Relaxed point defects in SiIn3Li3Se4Te4 (P-4)

Each is one defect in a periodic cell, named by the atoms that it adds and removes. Nearby atoms may have rearranged, and its site needn't be the most stable one. Unless it was free, the lattice is the bulk crystal's, which may come from another functional.

One interstitial Se atom (In12Li12Se17Si4Te16, charge -1, atomic moments summing to 0.6 μB), relaxed in r2SCAN+rVV10:
61
Lattice="-12.6106 0 0 0 -12.6106 0 -6.3053 -6.3053 11.1143" pbc="T T T"
Si -9.263 -9.552 0.003
Si -3.169 -3.148 0.041
Si -9.46 -3.194 0.052
Se -7.753 -11.403 0.477
Se -11.015 -10.775 0.945
Se -7.905 -7.936 0.943
Se -1.58 -7.837 0.914
Se -11.091 -4.542 0.929
Se -1.64 -1.761 1.026
Se -4.415 -10.732 1.056
Se -4.628 -4.594 1.05
Se -7.997 -1.935 1.222
Li -9.61 -6.363 1.92
Li -9.507 -12.559 2.037
Li -3.176 -12.688 2.125
Li -3.169 -6.33 2.234
In -6.411 -9.522 2.362
In -12.618 -9.334 2.375
In -6.301 -3.313 2.619
In -12.602 -3.13 2.554
Te -14.323 -11.009 3.805
Te -4.701 -7.885 3.931
Te -10.923 -7.769 3.94
Te -8.142 -4.916 3.923
Te -10.911 -14.059 3.962
Te -4.644 -14.146 3.993
Te -8.055 -11.068 4.041
Te -14.31 -4.773 4.025
In -12.65 -12.446 5.462
Li -3.166 -9.464 5.542
In -6.447 -6.425 5.508
Li -9.481 -15.777 5.615
In -6.321 -12.57 5.588
Li -9.483 -9.378 5.623
In -12.586 -6.287 5.616
Li -15.748 -15.721 5.71
Te -14.005 -14.14 7.147
Te -4.965 -4.697 7.064
Te -7.784 -14.288 7.209
Te -4.806 -10.89 7.213
Te -11.151 -10.832 7.186
Te -14.096 -8.026 7.188
Te -7.791 -8.062 7.307
Te -11.14 -4.613 7.318
In -15.839 -6.334 8.525
In -15.804 -12.652 8.649
In -9.523 -12.596 8.566
In -9.395 -6.285 8.687
Se -14.698 -16.608 9.039
Li -6.148 -15.682 9.038
Li -12.608 -9.41 9.099
Li -6.218 -9.48 9.172
Li -12.263 -16.617 9.913
Se -10.855 -14.326 10.026
Se -7.949 -17.185 10.088
Se -14.388 -10.937 10.087
Se -8.126 -10.938 10.075
Se -17.106 -7.876 10.225
Se -10.862 -7.896 10.215
Se -17.12 -14.17 10.275
Si -9.312 -15.63 11.074

One interstitial Te atom (In12Li12Se16Si4Te17, charge -2), loosely relaxed in r2SCAN+rVV10:
61
Lattice="-12.6106 0 0 0 -12.6106 0 -6.3053 -6.3053 11.1143" pbc="T T T"
Si -9.559 -3.047 0.056
Si -9.16 -9.458 0.232
Se -7.384 -7.725 0.2
Se -11.235 -10.995 0.65
Se -4.618 -10.734 0.903
Se -1.623 -8.079 0.903
Se -4.695 -4.549 0.911
Se -1.684 -1.781 0.952
Se -8.054 -1.627 1.047
Se -10.987 -4.468 1.108
Li -9.271 -6.429 1.563
Li -3.103 -12.509 1.907
Li -3.107 -6.282 1.962
Li -9.76 -12.573 2.073
In -6.132 -8.985 2.088
In -12.584 -9.557 2.329
In -6.354 -3.122 2.413
Te -8.549 -10.152 2.627
In -12.696 -3.093 2.575
Te -4.606 -14.053 3.777
Te -11.012 -7.74 3.814
Te -8.06 -4.825 3.817
Te -14.339 -11.102 3.869
Te -4.535 -7.71 3.929
Te -14.44 -4.783 3.903
Te -10.983 -14.106 4.042
Te -8.432 -11.773 5.427
Li -3.202 -9.517 5.526
In -12.676 -6.27 5.464
In -6.35 -6.253 5.488
Li -3.277 -3.123 5.501
In -12.721 -12.555 5.62
Li -9.255 -15.699 5.707
Li -9.805 -9.411 5.665
In -6.063 -13.01 5.874
Te -14.143 -8.004 7.104
Te -7.871 -7.991 7.058
Te -11.202 -4.564 7.124
Te -14.225 -14.334 7.156
Te -4.823 -4.653 7.195
Te -4.699 -11.02 7.268
Te -11.469 -10.919 7.452
Te -7.354 -14.75 7.609
In -9.156 -12.553 8.129
In -9.515 -6.273 8.508
In -15.746 -6.323 8.599
In -15.683 -12.645 8.825
Li -6.335 -9.459 8.895
Li -12.781 -9.263 9.121
Li -12.695 -15.534 9.158
Li -5.938 -16.116 9.558
Se -10.576 -14.278 9.718
Se -14.328 -17.276 9.999
Se -8.071 -10.944 9.991
Se -8.063 -17.463 10.139
Se -17.244 -7.93 10.054
Se -10.87 -7.913 10.076
Se -14.407 -10.811 10.228
Se -16.999 -14.235 10.449
Si -9.382 -15.764 10.923
Si -9.479 -9.471 11.017

One interstitial Te atom (In12Li12Se16Si4Te17, charge -1, atomic moments summing to 0.6 μB), loosely relaxed in r2SCAN+rVV10:
61
Lattice="-12.6106 0 0 0 -12.6106 0 -6.3053 -6.3053 11.1143" pbc="T T T"
Si -9.533 -3.071 0.039
Si -9.263 -9.491 0.247
Se -7.476 -7.782 0.369
Se -11.219 -10.926 0.686
Se -4.616 -10.764 0.91
Se -1.617 -8.073 0.887
Se -4.695 -4.541 0.899
Se -1.671 -1.775 0.918
Se -8.025 -1.653 1.028
Se -10.993 -4.487 1.057
Li -9.35 -6.424 1.625
Li -3.085 -12.525 1.907
Li -3.113 -6.281 1.942
Li -9.722 -12.597 2.007
In -6.057 -9.013 2.157
In -12.611 -9.51 2.382
In -6.344 -3.133 2.421
In -12.717 -3.136 2.525
Te -8.451 -10.183 2.791
Te -4.544 -14.1 3.775
Te -11.02 -7.714 3.836
Te -8.051 -4.829 3.82
Te -14.347 -11.106 3.875
Te -14.441 -4.803 3.893
Te -11.008 -14.131 3.965
Te -4.484 -7.69 3.963
Te -8.398 -11.918 5.171
In -12.682 -6.244 5.488
In -6.335 -6.246 5.496
Li -3.243 -3.153 5.53
Li -9.314 -15.702 5.632
In -12.714 -12.598 5.573
Li -15.761 -9.496 5.556
Li -9.694 -9.443 5.571
In -5.972 -12.963 5.822
Te -14.132 -7.965 7.146
Te -7.838 -8.012 7.052
Te -11.2 -4.545 7.133
Te -14.194 -14.334 7.176
Te -4.868 -4.597 7.218
Te -4.7 -10.976 7.265
Te -11.391 -10.902 7.335
Te -7.47 -14.605 7.528
In -9.291 -12.559 8.28
In -9.512 -6.29 8.469
In -15.777 -6.284 8.61
In -15.686 -12.634 8.788
Li -6.331 -9.438 8.941
Li -12.745 -9.3 9.123
Li -12.723 -15.588 9.196
Li -6.01 -16.013 9.571
Se -10.664 -14.268 9.831
Se -8.076 -10.936 9.993
Se -8.072 -17.425 10.081
Se -14.357 -17.301 10.085
Se -17.225 -7.924 10.075
Se -10.871 -7.901 10.054
Se -14.385 -10.849 10.21
Se -17.014 -14.206 10.403
Si -9.389 -15.773 10.946
Si -9.488 -9.454 11.008

One interstitial Si atom (In12Li12Se16Si5Te16, charge +4), loosely relaxed in r2SCAN+rVV10:
61
Lattice="-12.6106 0 0 0 -12.6106 0 -6.3053 -6.3053 11.1143" pbc="T T T"
Si -3.153 -3.145 0.073
Se -1.678 -7.984 0.845
Se -4.616 -10.932 0.854
Se -11.042 -4.497 0.893
Se -7.896 -1.804 0.89
Se -4.71 -4.489 1.065
Se -1.602 -1.798 1.069
Se -10.846 -10.618 1.318
Se -8.049 -8.304 1.312
Li -9.911 -13.024 1.417
Li -9.026 -5.899 1.382
Li -3.13 -12.644 1.989
Li -3.213 -6.298 1.952
In -5.854 -9.597 2.629
In -13.052 -9.326 2.621
In -6.391 -3.157 2.56
In -12.54 -3.135 2.566
Si -9.454 -9.448 2.795
Te -7.907 -11.197 3.784
Te -11.017 -7.731 3.79
Te -8.077 -4.946 3.844
Te -10.835 -13.993 3.866
Te -4.795 -13.926 3.893
Te -14.143 -5.002 3.869
Te -14.44 -11.205 3.995
Te -4.469 -7.725 3.999
Li -3.149 -3.158 5.318
Li -9.445 -3.165 5.387
In -12.563 -12.611 5.548
In -6.345 -6.311 5.544
Li -15.748 -9.461 5.671
Li -9.473 -9.444 5.807
In -6.226 -12.768 5.93
In -12.727 -6.127 5.943
Te -4.82 -4.53 7.05
Te -14.092 -14.386 7.052
Te -8.007 -14.308 7.226
Te -11.266 -10.84 7.248
Te -7.649 -8.079 7.241
Te -10.907 -4.603 7.22
Te -4.865 -10.85 7.329
Te -14.038 -8.067 7.35
In -15.691 -12.645 8.466
In -15.847 -6.285 8.471
In -9.616 -12.538 8.671
In -9.304 -6.385 8.662
Li -12.568 -15.812 8.901
Li -6.338 -15.719 8.896
Li -12.58 -9.465 9.423
Li -6.313 -9.5 9.393
Se -14.371 -17.301 10.059
Se -7.961 -17.247 10.103
Se -10.96 -14.276 10.125
Se -17.151 -14.23 10.067
Se -14.402 -11.086 10.151
Se -8.141 -11.029 10.197
Se -10.781 -7.883 10.191
Se -17.148 -7.832 10.153
Si -15.757 -15.766 10.869
Si -9.455 -15.764 10.996
Si -15.774 -9.458 11.055

One interstitial Si atom (In12Li12Se16Si5Te16, charge +3, atomic moments summing to 0.6 μB), loosely relaxed in r2SCAN+rVV10:
61
Lattice="-12.6106 0 0 0 -12.6106 0 -6.3053 -6.3053 11.1143" pbc="T T T"
Si -3.154 -3.148 0.025
Se -4.636 -10.918 0.904
Se -1.669 -8.002 0.897
Se -11.035 -4.514 0.942
Se -7.91 -1.783 0.938
Se -4.712 -4.5 1.005
Se -1.6 -1.791 1.006
Se -10.88 -10.614 1.238
Se -8.007 -8.299 1.219
Li -9.94 -13 1.45
Li -9.017 -5.925 1.436
Li -3.126 -12.653 1.969
Li -3.195 -6.273 1.959
In -6.339 -3.149 2.548
In -12.6 -3.149 2.559
In -5.935 -9.623 2.686
In -12.978 -9.302 2.679
Si -9.446 -9.442 2.756
Te -8.05 -4.908 3.848
Te -10.873 -14.022 3.862
Te -4.635 -14.04 3.901
Te -7.893 -11.224 3.927
Te -11.031 -7.688 3.919
Te -14.295 -4.88 3.907
Te -14.43 -11.202 3.979
Te -4.482 -7.724 3.982
Li -9.441 -3.151 5.413
In -12.572 -12.604 5.549
In -6.351 -6.318 5.541
Li -3.161 -3.153 5.481
Li -15.751 -9.459 5.648
Li -9.466 -9.458 5.73
In -6.175 -12.758 5.799
In -12.745 -6.147 5.812
Te -14.065 -14.353 7.115
Te -4.863 -4.563 7.114
Te -7.914 -14.319 7.195
Te -11.225 -10.863 7.241
Te -7.694 -8.059 7.233
Te -10.979 -4.589 7.185
Te -4.851 -10.856 7.293
Te -14.049 -8.065 7.308
In -15.689 -12.61 8.488
In -15.846 -6.318 8.479
In -9.555 -12.577 8.629
In -9.36 -6.346 8.623
Li -12.551 -15.815 8.939
Li -6.359 -15.729 8.958
Li -12.591 -9.474 9.349
Li -6.315 -9.484 9.324
Se -14.376 -17.312 10.022
Se -17.144 -14.224 10.041
Se -7.998 -17.267 10.125
Se -10.92 -14.273 10.12
Se -14.397 -11.072 10.194
Se -8.121 -11.025 10.163
Se -17.149 -7.856 10.176
Se -10.801 -7.892 10.154
Si -15.752 -15.767 10.852
Si -9.457 -15.768 11.043
Si -15.774 -9.459 11.107

One interstitial In atom (In13Li12Se16Si4Te16, charge +3), loosely relaxed in r2SCAN+rVV10:
61
Lattice="-12.6106 0 0 0 -12.6106 0 -6.3053 -6.3053 11.1143" pbc="T T T"
Si -3.015 -9.444 0.009
Si -9.512 -3.074 0.013
Se -4.526 -10.887 0.942
Se -7.838 -8.095 1.036
Se -1.476 -8.083 0.991
Se -10.987 -4.454 1.018
Se -4.659 -4.412 0.957
Se -7.945 -1.643 1.015
Se -10.861 -10.861 1.123
Se -1.666 -1.641 1.115
Li -9.406 -6.273 1.92
Li -3.116 -6.281 1.883
Li -3.182 -12.568 2.241
In -6.064 -9.407 2.431
In -9.351 -12.574 2.492
In -12.674 -3.159 2.516
In -6.25 -3.13 2.579
In -12.578 -9.361 2.685
Te -4.446 -7.752 3.918
Te -10.794 -7.69 3.919
Te -14.338 -4.816 3.921
Te -7.966 -4.843 3.874
Te -4.553 -14.108 4.003
Te -14.245 -11.119 3.995
Te -10.943 -14.174 4.122
Te -7.793 -10.964 4.079
In -6.202 -6.272 5.503
In -12.568 -6.248 5.529
Li -15.647 -15.728 5.629
Li -15.688 -9.42 5.611
Li -9.46 -9.334 5.617
Li -9.28 -3.233 5.612
In -6.176 -12.666 5.694
In -12.606 -12.5 5.749
Te -7.789 -14.252 7.24
Te -4.715 -10.908 7.246
Te -13.973 -7.988 7.191
Te -7.68 -7.965 7.162
Te -11.114 -4.52 7.154
Te -4.78 -4.545 7.181
Te -14.009 -14.29 7.326
Te -11.035 -10.823 7.26
In -9.44 -6.272 8.467
In -15.655 -6.239 8.483
In -15.686 -12.586 8.724
In -9.401 -12.532 8.702
Li -6.212 -15.611 8.998
Li -6.272 -9.51 8.998
Li -12.531 -9.432 9.113
Li -12.472 -15.754 9.169
Se -7.989 -17.182 9.907
Se -17.127 -7.905 9.965
Se -14.266 -17.332 10.137
Se -10.802 -7.824 10.081
Se -10.738 -14.198 10.232
Se -14.346 -10.864 10.242
Se -8.009 -10.885 10.216
Se -17.067 -14.265 10.255
Li -6.336 -6.264 11.023
Si -15.589 -15.777 11.096
Si -9.441 -9.338 11.086

One interstitial In atom (In13Li12Se16Si4Te16, charge +1), relaxed in r2SCAN+rVV10:
61
Lattice="-12.6106 0 0 0 -12.6106 0 -6.3053 -6.3053 11.1143" pbc="T T T"
In -12.604 -12.622 0.751
Se -1.576 -8.062 0.929
Se -7.714 -7.901 0.877
Se -4.893 -4.711 0.894
Se -11.05 -4.522 0.925
Se -4.614 -10.858 0.969
Se -8.006 -1.737 0.971
Se -10.632 -10.591 1.259
Se -1.992 -2.011 1.265
Li -9.44 -6.29 1.918
Li -3.179 -6.318 1.966
Li -9.342 -12.604 2.215
Li -3.3 -12.623 2.196
In -6.243 -9.406 2.456
In -6.383 -3.201 2.453
In -12.58 -9.322 2.567
In -12.651 -3.271 2.576
Te -10.933 -14.155 3.919
Te -4.678 -14.187 3.931
Te -14.275 -11.098 3.886
Te -7.942 -11.04 3.935
Te -4.559 -7.77 3.923
Te -8.064 -4.853 3.913
Te -10.849 -7.696 3.951
Te -14.355 -4.919 3.968
In -12.608 -12.616 5.535
In -6.305 -12.612 5.522
Li -15.741 -9.441 5.536
In -6.31 -6.305 5.526
Li -15.757 -3.169 5.55
Li -9.461 -9.437 5.556
In -12.595 -6.311 5.603
Li -9.455 -3.191 5.573
Te -4.802 -10.914 7.123
Te -14.084 -14.311 7.165
Te -7.791 -14.3 7.153
Te -11.138 -10.908 7.16
Te -14.095 -8.012 7.197
Te -7.756 -8.033 7.188
Te -11.119 -4.613 7.225
Te -4.853 -4.571 7.171
In -15.721 -6.216 8.54
In -15.758 -12.593 8.55
In -9.469 -12.624 8.554
In -9.497 -6.404 8.57
Li -12.577 -15.745 9.044
Li -6.271 -15.647 9.012
Li -6.321 -9.589 9.008
Li -12.647 -9.498 9.036
Se -17.169 -7.956 9.938
Se -8.053 -17.249 9.955
Se -14.313 -17.251 10.106
Se -10.803 -14.272 10.096
Se -17.089 -14.21 10.133
Se -8.134 -11.002 10.127
Se -14.431 -10.945 10.107
Se -10.925 -7.98 10.115
Si -9.412 -15.773 11.09
Si -15.563 -15.606 11.082
Si -9.66 -9.617 11.087
Si -15.816 -9.431 11.09

One interstitial In atom (In13Li12Se16Si4Te16, charge +2, atomic moments summing to 0.6 μB), loosely relaxed in r2SCAN+rVV10:
61
Lattice="-12.6106 0 0 0 -12.6106 0 -6.3053 -6.3053 11.1143" pbc="T T T"
Si -3.049 -9.416 0.014
Se -7.766 -1.791 0.836
Se -4.562 -10.838 0.971
Se -7.884 -8.075 0.995
Se -1.538 -8.029 0.996
Se -10.945 -4.47 1.043
Se -4.566 -4.483 0.954
Se -10.962 -10.782 1.127
Se -1.625 -1.679 1.149
Li -9.401 -6.275 1.964
Li -3.082 -6.267 1.953
Li -3.179 -12.567 2.207
In -9.222 -12.581 2.369
In -6.111 -9.342 2.456
In -6.216 -3.185 2.507
In -12.608 -3.165 2.582
In -12.61 -9.322 2.658
Te -10.812 -7.69 3.945
Te -4.453 -7.698 3.917
Te -14.316 -4.832 3.943
Te -7.967 -4.81 3.883
Te -4.584 -14.101 3.96
Te -14.254 -11.103 3.98
Te -10.939 -14.168 4.148
Te -7.78 -10.832 4.153
In -6.23 -6.258 5.513
Li -15.691 -15.731 5.587
In -6.18 -12.593 5.638
Li -15.674 -9.392 5.579
In -12.554 -6.248 5.574
Li -9.317 -3.215 5.641
In -12.622 -12.533 5.717
Li -9.507 -9.318 5.681
Te -7.77 -14.211 7.203
Te -4.657 -10.911 7.209
Te -13.975 -7.993 7.219
Te -7.69 -7.949 7.183
Te -4.787 -4.551 7.189
Te -11.111 -4.53 7.217
Te -14.028 -14.341 7.28
Te -11.101 -10.834 7.284
In -15.68 -6.26 8.513
In -9.424 -6.269 8.522
In -15.703 -12.653 8.687
In -9.396 -12.518 8.673
Li -6.216 -9.505 8.941
Li -6.249 -15.627 8.973
Li -12.544 -15.755 9.19
Li -12.554 -9.425 9.191
Se -7.994 -17.177 9.97
Se -17.097 -7.948 10.005
Se -10.763 -7.848 10.126
Se -14.342 -17.317 10.167
Se -17.138 -14.251 10.22
Se -10.756 -14.203 10.168
Se -14.338 -10.98 10.187
Se -7.957 -10.879 10.155
Li -6.294 -18.888 11.085
Si -15.696 -15.763 11.113
Si -15.741 -9.453 11.105
Si -9.38 -9.368 11.094

Se in place of one Li atom (In12Li11Se17Si4Te16, charge +1), loosely relaxed in r2SCAN+rVV10:
60
Lattice="-12.6106 0 0 0 -12.6106 0 -6.3053 -6.3053 11.1143" pbc="T T T"
Si -3.073 -3.131 0.061
Se -4.625 -10.747 0.946
Se -7.931 -8.007 0.923
Se -7.876 -1.863 0.895
Se -10.971 -10.782 1.03
Se -1.649 -7.931 0.988
Se -10.916 -4.643 1.044
Se -4.607 -4.553 0.992
Se -1.553 -1.812 1.133
Li -9.637 -12.818 1.712
Li -3.194 -12.633 1.944
Li -9.264 -6.253 2.117
Li -3.188 -6.306 2.178
In -12.72 -9.452 2.437
In -6.252 -9.331 2.426
In -6.249 -3.173 2.51
In -12.502 -3.22 2.571
Te -7.867 -11.35 3.513
Te -10.872 -14.059 3.936
Te -4.561 -14.096 3.913
Te -14.38 -11.114 3.895
Te -10.918 -7.919 4.021
Te -4.631 -7.771 4.009
Te -14.12 -4.992 3.972
Te -7.979 -4.75 3.987
Se -9.985 -10.193 5.045
In -12.713 -12.663 5.502
In -6.28 -12.58 5.503
Li -3.112 -3.273 5.468
Li -9.492 -15.736 5.591
Li -15.744 -9.449 5.587
In -6.339 -6.281 5.64
In -12.559 -6.343 5.839
Te -14.142 -14.397 7.143
Te -7.827 -14.207 7.132
Te -7.915 -7.969 7.115
Te -4.857 -10.878 7.159
Te -4.788 -4.585 7.195
Te -11.435 -10.922 7.349
Te -14.111 -8.051 7.339
Te -11.073 -4.571 7.314
In -15.815 -12.658 8.515
In -9.438 -12.505 8.597
In -15.819 -6.303 8.68
In -9.321 -6.247 8.697
Li -6.306 -15.678 8.947
Li -6.361 -9.302 8.938
Li -12.645 -15.733 9.115
Li -12.767 -9.105 9.572
Se -14.384 -11.037 10.017
Se -17.182 -14.232 10.101
Se -10.824 -14.189 10.05
Se -8.016 -10.885 10.062
Se -14.391 -17.288 10.17
Se -7.962 -17.173 10.163
Se -17.169 -7.978 10.216
Se -10.72 -7.809 10.295
Si -15.779 -15.728 11.099
Si -9.413 -15.664 11.077
Si -15.754 -9.566 11.091

Se in place of one Li atom (In12Li11Se17Si4Te16, charge +3), relaxed in r2SCAN+rVV10:
60
Lattice="-12.6106 0 0 0 -12.6106 0 -6.3053 -6.3053 11.1143" pbc="T T T"
Si -3.157 -3.156 0.016
Se -1.621 -8.052 0.947
Se -10.979 -4.573 0.929
Se -10.97 -10.844 0.981
Se -4.689 -10.848 0.986
Se -7.948 -8.057 0.978
Se -4.678 -4.534 1.005
Se -1.628 -1.778 0.993
Se -7.94 -1.728 0.953
Li -9.623 -12.722 1.935
Li -9.318 -6.208 1.941
Li -3.157 -12.621 2
Li -3.171 -6.324 2.011
In -12.693 -9.557 2.417
In -6.25 -9.351 2.434
In -12.6 -3.199 2.452
In -6.323 -3.118 2.464
Te -10.882 -14.164 3.894
Te -4.655 -14.029 3.9
Te -7.956 -11.165 3.928
Te -14.38 -11.127 3.913
Te -10.977 -7.766 3.926
Te -4.546 -7.809 3.935
Te -14.27 -4.898 3.887
Te -8.035 -4.778 3.894
In -12.692 -12.731 5.389
In -6.226 -6.187 5.408
Se -9.456 -9.458 5.531
Li -15.749 -3.153 5.535
Li -15.754 -9.471 5.591
Li -9.444 -3.155 5.56
In -6.227 -12.677 5.731
In -12.696 -6.238 5.725
Te -7.792 -14.369 7.228
Te -14.059 -14.296 7.218
Te -11.218 -11.013 7.168
Te -4.799 -10.875 7.237
Te -14.123 -8.03 7.235
Te -7.711 -7.891 7.194
Te -4.847 -4.6 7.208
Te -11.12 -4.544 7.208
In -15.739 -12.603 8.638
In -15.791 -6.302 8.636
In -9.402 -12.671 8.663
In -9.544 -6.25 8.67
Li -12.623 -15.776 9.108
Li -6.301 -15.788 9.133
Li -6.238 -9.58 9.181
Li -12.674 -9.334 9.165
Se -14.377 -17.293 10.132
Se -17.15 -14.238 10.12
Se -10.872 -14.24 10.142
Se -14.341 -10.977 10.141
Se -8.087 -10.978 10.116
Se -10.851 -7.94 10.135
Se -8.071 -17.314 10.165
Se -17.181 -7.924 10.15
Si -15.761 -15.76 11.089
Si -9.468 -15.763 11.111
Si -15.76 -9.452 11.096

Se in place of one Li atom (In12Li11Se17Si4Te16, charge -1), loosely relaxed in r2SCAN+rVV10:
60
Lattice="-12.6106 0 0 0 -12.6106 0 -6.3053 -6.3053 11.1143" pbc="T T T"
Si -9.465 -9.585 0.017
Si -3.034 -9.542 0.118
Se -4.648 -10.953 0.941
Se -7.84 -8.249 0.927
Se -1.609 -1.739 0.859
Se -10.91 -11.019 1.038
Se -10.991 -4.493 1.009
Se -4.621 -4.518 1.004
Se -7.98 -1.708 0.995
Se -1.537 -8.285 1.294
Li -8.93 -6.031 1.51
Li -3.217 -12.762 1.971
Li -3.091 -6.339 2.039
Li -9.332 -12.573 2.321
In -12.687 -3.099 2.485
In -6.298 -3.113 2.5
In -6.234 -9.603 2.551
In -12.572 -9.862 2.737
Te -11.038 -6.947 3.38
Te -7.982 -4.837 3.826
Te -4.619 -14.073 3.919
Te -4.57 -7.838 3.912
Te -10.949 -14.159 3.99
Te -14.479 -11.463 3.99
Te -14.487 -4.621 3.956
Te -8.008 -10.959 4.144
Se -11.106 -9.161 4.722
In -6.286 -12.563 5.549
Li -15.679 -9.526 5.534
In -6.388 -6.432 5.489
In -12.582 -5.974 5.495
Li -9.436 -3.231 5.569
Li -3.287 -15.679 5.674
In -12.708 -12.794 5.683
Te -8.062 -8.059 6.961
Te -13.929 -7.953 7.016
Te -4.891 -4.737 7.135
Te -7.711 -14.353 7.154
Te -4.766 -10.932 7.237
Te -11.161 -11.109 7.255
Te -14.135 -14.458 7.391
Te -11.151 -4.457 7.356
In -15.711 -6.4 8.462
In -9.396 -12.705 8.613
In -9.428 -6.299 8.556
In -15.801 -12.676 8.701
Li -6.443 -9.363 8.837
Li -6.252 -15.824 9.011
Li -12.609 -9.523 8.998
Li -12.585 -15.703 9.452
Se -14.415 -17.372 10.048
Se -17.159 -7.994 9.962
Se -10.847 -7.971 10.047
Se -7.994 -17.309 10.113
Se -8.026 -10.977 10.056
Se -17.183 -14.326 10.225
Se -14.391 -11.001 10.218
Se -10.674 -14.227 10.32
Si -9.443 -9.472 11.038
Si -15.799 -9.404 11.11

Se in place of one Li atom (In12Li11Se17Si4Te16, charge +2, atomic moments summing to 0.6 μB), relaxed in r2SCAN+rVV10:
60
Lattice="-12.6106 0 0 0 -12.6106 0 -6.3053 -6.3053 11.1143" pbc="T T T"
Si -3.089 -3.153 0.051
Se -4.651 -10.781 0.921
Se -7.926 -8.015 0.915
Se -7.872 -1.853 0.92
Se -1.643 -7.97 0.967
Se -10.94 -4.628 1.01
Se -4.629 -4.564 0.984
Se -10.963 -10.78 1.054
Se -1.565 -1.806 1.079
Li -9.658 -12.82 1.691
Li -3.209 -12.654 1.917
Li -9.305 -6.27 2.06
Li -3.191 -6.32 2.118
In -12.759 -9.509 2.428
In -6.248 -9.344 2.401
In -12.521 -3.198 2.539
In -6.26 -3.201 2.514
Te -7.899 -11.299 3.624
Te -10.854 -14.063 3.911
Te -4.588 -14.089 3.895
Te -14.406 -11.15 3.902
Te -14.184 -4.942 3.935
Te -11.021 -7.806 3.971
Te -4.604 -7.8 3.97
Te -8.023 -4.786 3.961
Se -9.754 -9.828 5.224
In -12.686 -12.67 5.471
In -6.311 -6.28 5.544
Li -3.117 -3.223 5.496
Li -9.483 -15.738 5.572
In -6.257 -12.609 5.555
Li -15.728 -9.442 5.584
In -12.651 -6.261 5.831
Te -7.817 -14.252 7.143
Te -14.08 -14.37 7.171
Te -4.811 -10.89 7.165
Te -7.761 -7.987 7.225
Te -4.823 -4.599 7.182
Te -11.35 -10.891 7.279
Te -14.115 -8.036 7.326
Te -11.078 -4.556 7.288
In -15.78 -12.66 8.541
In -9.426 -12.552 8.599
In -15.838 -6.304 8.663
In -9.388 -6.251 8.681
Li -6.304 -15.706 8.979
Li -6.236 -9.505 9.09
Li -12.639 -15.762 9.16
Li -12.856 -9.018 9.617
Se -14.366 -11.026 10.039
Se -7.987 -17.212 10.149
Se -17.178 -14.234 10.098
Se -10.838 -14.195 10.063
Se -8.036 -10.945 10.095
Se -14.413 -17.303 10.168
Se -17.167 -7.958 10.231
Se -10.737 -7.852 10.25
Si -15.78 -15.729 11.099
Si -9.43 -15.69 11.066
Si -15.748 -9.55 11.096

Se in place of one Li atom (In12Li11Se17Si4Te16, charge -2, atomic moments summing to 0.6 μB), loosely relaxed in r2SCAN+rVV10:
60
Lattice="-12.6106 0 0 0 -12.6106 0 -6.3053 -6.3053 11.1143" pbc="T T T"
Si -9.414 -9.495 0.038
Si -3.195 -9.647 0.07
Se -10.922 -4.354 0.938
Se -4.716 -11.08 1.028
Se -7.798 -8.184 0.958
Se -1.666 -1.827 0.998
Se -7.876 -1.62 0.991
Se -10.866 -10.865 1.141
Se -1.707 -8.308 1.118
Se -4.65 -4.592 1.073
Li -8.939 -6.002 1.527
Li -3.111 -12.687 2.115
Li -3.011 -6.322 2.107
Li -9.357 -12.578 2.309
In -6.296 -3.119 2.514
In -6.274 -9.624 2.563
In -12.695 -3.237 2.565
Te -11.277 -6.867 2.718
In -12.421 -9.445 2.765
Te -14.324 -11.203 3.936
Te -4.588 -7.847 3.901
Te -8.004 -4.85 3.859
Te -10.958 -14.173 3.97
Te -4.621 -14.072 3.978
Te -14.386 -4.801 4.115
Te -8.06 -10.982 4.163
Se -11.098 -8.905 5.071
In -12.406 -6.553 5.356
In -6.346 -6.412 5.524
In -12.612 -12.613 5.603
In -6.359 -12.607 5.61
Li -15.762 -9.515 5.574
Li -9.434 -3.212 5.564
Li -3.219 -15.71 5.657
Te -7.826 -8.134 7.093
Te -14.154 -7.955 7.145
Te -11.081 -4.781 7.104
Te -4.965 -4.588 7.144
Te -7.779 -14.375 7.239
Te -10.996 -10.98 7.16
Te -14.074 -14.318 7.257
Te -4.813 -10.949 7.261
In -15.824 -6.244 8.489
In -9.388 -6.436 8.563
In -9.542 -12.752 8.699
In -15.732 -12.612 8.678
Li -12.618 -9.515 8.864
Li -12.57 -15.933 8.962
Li -6.354 -15.804 9.147
Li -6.355 -9.457 9.085
Se -14.404 -17.301 10.04
Se -10.836 -8.079 10.044
Se -17.188 -7.838 10.038
Se -8.073 -17.413 10.146
Se -17.122 -14.298 10.142
Se -10.892 -14.474 10.156
Se -8.056 -11.091 10.18
Se -14.358 -10.904 10.187
Si -9.459 -9.552 11.112
Si -15.736 -9.246 11.067
